Relaxed point defects in Hf4CO (P21/c)

Each is one defect in a periodic cell, named by the atoms that it adds and removes. Nearby atoms may have rearranged, and its site needn't be the most stable one. Unless it was free, the lattice is the bulk crystal's, which may come from another functional.

One interstitial C atom (C13Hf48O12), relaxed in r2SCAN with the lattice free:
73
Lattice="-0.0152 -10.4669 0.0084 -9.598 5.2147 5.6063 9.4251 -20.9061 -16.7819" pbc="T T T"
Hf 7.85 -22.261 -15.843
Hf 6.198 -24.748 -14.875
Hf 6.23 -19.526 -14.879
Hf 6.221 -22.208 -13.076
Hf 6.273 -16.951 -13.078
Hf 4.614 -24.938 -12.074
Hf 4.617 -19.706 -12.079
O 3.039 -23.54 -11.183
O 3.046 -18.306 -11.184
C 6.276 -15.699 -11.187
Hf 4.682 -22.284 -10.282
Hf 1.471 -22.139 -10.279
Hf 4.691 -17.047 -10.277
Hf 1.473 -16.914 -10.28
Hf -0.182 -19.658 -9.294
Hf 3.047 -19.52 -9.291
Hf -0.146 -14.407 -9.324
Hf 3.06 -14.292 -9.303
O 1.483 -20.911 -8.387
C -1.751 -18.319 -8.351
C 4.703 -18.305 -8.387
C -1.73 -13.077 -8.368
C 4.711 -13.071 -8.391
O 1.468 -15.676 -8.349
Hf 3.144 -16.951 -7.484
Hf -0.085 -11.834 -7.491
Hf 3.159 -11.693 -7.488
Hf -0.094 -17.078 -7.435
Hf -1.757 -19.609 -6.489
Hf -1.731 -14.355 -6.46
Hf 1.492 -14.441 -6.495
Hf 1.498 -9.228 -6.501
C -3.315 -15.722 -5.575
C -0.096 -15.697 -5.584
C 3.123 -15.673 -5.593
O -0.082 -12.964 -5.592
O -0.095 -7.964 -5.584
Hf -1.684 -16.954 -4.673
Hf 1.565 -11.786 -4.678
Hf -1.675 -11.7 -4.676
Hf 1.554 -6.573 -4.716
Hf -3.336 -14.443 -3.684
Hf -0.098 -14.317 -3.733
Hf -3.336 -9.235 -3.688
Hf -0.092 -9.094 -3.686
C 1.559 -13.076 -2.817
O -1.675 -10.484 -2.781
C 1.554 -7.851 -2.808
O -1.645 -5.252 -2.827
Hf -3.239 -11.875 -1.877
Hf -0.01 -11.737 -1.874
Hf -3.237 -6.636 -1.873
Hf -0.031 -6.522 -1.852
Hf -1.663 -9.256 -0.889
Hf -4.874 -9.111 -0.886
Hf -1.65 -4.014 -0.896
Hf -4.868 -3.881 -0.899
O -3.231 -7.855 0.015
C -6.453 -5.23 0.011
O -3.223 -2.622 0.007
C -0.004 0.001 0.001
Hf -1.577 -6.59 0.917
Hf -4.806 -6.457 0.906
Hf -4.794 -1.222 0.903
Hf -6.413 -9.187 1.908
Hf -6.449 -3.977 1.902
O -4.809 -5.244 2.807
O -4.801 -0.011 2.803
Hf -6.39 -6.647 3.707
Hf -6.407 -1.402 3.703
Hf -8.04 -3.899 4.697
Hf -8.027 1.333 4.666
C -9.598 -0.023 5.605
